Relaxed structures from a DFT study of NH adsorbed on bare Ru(0001)

They can include metastable forms and reference structures, such as a clean host or a free molecule. Learned potentials proposed many of the starting structures, and made any amorphous part.

A slab (HNRu64), relaxed in rev-vdW-DF2 with the first 32 atoms held:
66
Lattice="10.8452 0 0 -5.4226 9.3922 0 0 0 23.1219" pbc="T T F"
Ru 0 1.565 5.027
Ru 2.711 1.565 5.027
Ru 5.423 1.565 5.027
Ru 8.134 1.565 5.027
Ru -1.356 3.914 5.027
Ru 1.356 3.914 5.027
Ru 4.066 3.914 5.027
Ru 6.779 3.914 5.027
Ru -2.711 6.262 5.027
Ru 0 6.262 5.027
Ru 2.711 6.262 5.027
Ru 5.423 6.262 5.027
Ru -4.066 8.609 5.027
Ru -1.356 8.609 5.027
Ru 1.356 8.609 5.027
Ru 4.066 8.609 5.027
Ru 1.356 0.783 7.164
Ru 4.066 0.783 7.164
Ru 6.779 0.783 7.164
Ru 9.49 0.783 7.164
Ru 0 3.131 7.164
Ru 2.711 3.131 7.164
Ru 5.423 3.131 7.164
Ru 8.134 3.131 7.164
Ru -1.356 5.479 7.164
Ru 1.356 5.479 7.164
Ru 4.066 5.479 7.164
Ru 6.779 5.479 7.164
Ru -2.711 7.827 7.164
Ru 0 7.827 7.164
Ru 2.711 7.827 7.164
Ru 5.423 7.827 7.164
Ru 0.009 1.561 9.294
Ru 2.72 1.551 9.293
Ru 5.43 1.559 9.294
Ru 8.14 1.562 9.294
Ru -1.35 3.91 9.293
Ru 1.36 3.92 9.303
Ru 4.072 3.918 9.307
Ru 6.786 3.909 9.293
Ru 0.016 6.25 9.306
Ru -2.702 6.26 9.294
Ru 2.719 6.257 9.259
Ru 5.421 6.255 9.308
Ru -4.05 8.61 9.293
Ru -1.36 8.613 9.292
Ru 1.374 8.602 9.306
Ru 4.064 8.603 9.303
Ru 1.351 0.786 11.355
Ru 4.084 0.791 11.357
Ru 6.792 0.76 11.361
Ru 9.483 0.763 11.36
Ru 0.014 3.146 11.36
Ru 2.714 3.074 11.353
Ru 5.414 3.146 11.359
Ru 8.139 3.128 11.353
Ru 1.276 5.429 11.435
Ru 4.151 5.43 11.431
Ru -1.329 5.477 11.361
Ru 6.76 5.48 11.359
Ru -2.709 7.809 11.357
Ru -0.038 7.849 11.35
Ru 2.714 7.921 11.435
Ru 5.473 7.853 11.353
N 2.716 6.26 12.565
H 2.713 6.261 13.593

A slab (HNRu64), relaxed in vdW-DF2 with the first 32 atoms held:
66
Lattice="11.1785 0 0 -5.5893 9.6809 0 0 0 23.8326" pbc="T T F"
Ru 0 1.613 5.181
Ru 2.795 1.613 5.181
Ru 5.589 1.613 5.181
Ru 8.384 1.613 5.181
Ru -1.398 4.034 5.181
Ru 1.398 4.034 5.181
Ru 4.191 4.034 5.181
Ru 6.987 4.034 5.181
Ru -2.795 6.455 5.181
Ru 0 6.455 5.181
Ru 2.795 6.455 5.181
Ru 5.589 6.455 5.181
Ru -4.191 8.874 5.181
Ru -1.398 8.874 5.181
Ru 1.398 8.874 5.181
Ru 4.191 8.874 5.181
Ru 1.398 0.807 7.384
Ru 4.191 0.807 7.384
Ru 6.987 0.807 7.384
Ru 9.782 0.807 7.384
Ru 0 3.227 7.384
Ru 2.795 3.227 7.384
Ru 5.589 3.227 7.384
Ru 8.384 3.227 7.384
Ru -1.398 5.647 7.384
Ru 1.398 5.647 7.384
Ru 4.191 5.647 7.384
Ru 6.987 5.647 7.384
Ru -2.795 8.068 7.384
Ru 0 8.068 7.384
Ru 2.795 8.068 7.384
Ru 5.589 8.068 7.384
Ru 2.8 6.45 9.532
Ru 0.007 1.611 9.579
Ru 2.801 1.599 9.577
Ru 5.595 1.608 9.579
Ru 8.387 1.612 9.579
Ru -1.394 4.031 9.578
Ru 1.4 4.045 9.592
Ru 4.195 4.043 9.596
Ru 6.992 4.03 9.578
Ru 0.016 6.442 9.594
Ru 5.583 6.447 9.597
Ru -2.787 6.453 9.579
Ru -4.175 8.877 9.577
Ru -1.406 8.88 9.575
Ru 1.416 8.867 9.594
Ru 4.183 8.867 9.592
Ru 1.387 0.814 11.7
Ru 4.211 0.818 11.702
Ru 7 0.782 11.709
Ru 9.771 0.785 11.707
Ru 0.014 3.247 11.707
Ru 2.794 3.161 11.698
Ru 5.574 3.248 11.708
Ru 8.386 3.226 11.7
Ru -1.369 5.647 11.709
Ru 6.96 5.65 11.708
Ru -2.795 8.046 11.702
Ru -0.052 8.098 11.695
Ru 5.646 8.101 11.698
Ru 1.29 5.587 11.795
Ru 4.298 5.585 11.79
Ru 2.793 8.192 11.795
N 2.798 6.453 12.897
H 2.795 6.455 13.92

A slab (HNRu64), relaxed in RPBE with the first 32 atoms held:
66
Lattice="10.939 0 0 -5.4695 9.4735 0 0 0 23.322" pbc="T T F"
Ru 0 1.579 5.07
Ru 2.735 1.579 5.07
Ru 5.47 1.579 5.07
Ru 8.204 1.579 5.07
Ru -1.368 3.947 5.07
Ru 1.368 3.947 5.07
Ru 4.102 3.947 5.07
Ru 6.837 3.947 5.07
Ru -2.735 6.316 5.07
Ru 0 6.316 5.07
Ru 2.735 6.316 5.07
Ru 5.469 6.316 5.07
Ru -4.102 8.684 5.07
Ru -1.368 8.684 5.07
Ru 1.368 8.684 5.07
Ru 4.102 8.684 5.07
Ru 1.368 0.79 7.226
Ru 4.102 0.79 7.226
Ru 6.837 0.79 7.226
Ru 9.572 0.79 7.226
Ru 0 3.158 7.226
Ru 2.735 3.158 7.226
Ru 5.469 3.158 7.226
Ru 8.204 3.158 7.226
Ru -1.368 5.526 7.226
Ru 1.368 5.526 7.226
Ru 4.102 5.526 7.226
Ru 6.837 5.526 7.226
Ru -2.735 7.895 7.226
Ru 0 7.895 7.226
Ru 2.735 7.895 7.226
Ru 5.47 7.895 7.226
Ru 2.742 6.311 9.334
Ru 0.009 1.574 9.375
Ru 2.743 1.563 9.375
Ru 5.476 1.572 9.375
Ru 8.21 1.576 9.375
Ru -1.361 3.944 9.374
Ru 6.845 3.943 9.374
Ru 1.371 3.955 9.386
Ru 4.107 3.953 9.39
Ru -2.725 6.314 9.375
Ru 0.017 6.303 9.388
Ru 5.467 6.309 9.391
Ru -4.084 8.685 9.375
Ru -1.373 8.688 9.373
Ru 1.387 8.676 9.388
Ru 4.098 8.677 9.386
Ru 1.362 0.793 11.449
Ru 2.737 3.098 11.447
Ru 8.209 3.156 11.448
Ru -0.042 7.919 11.444
Ru 5.522 7.923 11.447
Ru 4.118 0.798 11.452
Ru 6.852 0.765 11.455
Ru 9.562 0.767 11.454
Ru 0.015 3.177 11.454
Ru 5.459 3.176 11.453
Ru -1.339 5.524 11.455
Ru 1.288 5.478 11.535
Ru 4.185 5.478 11.531
Ru 6.815 5.527 11.453
Ru -2.734 7.877 11.452
Ru 2.736 7.988 11.535
N 2.739 6.314 12.671
H 2.736 6.315 13.696
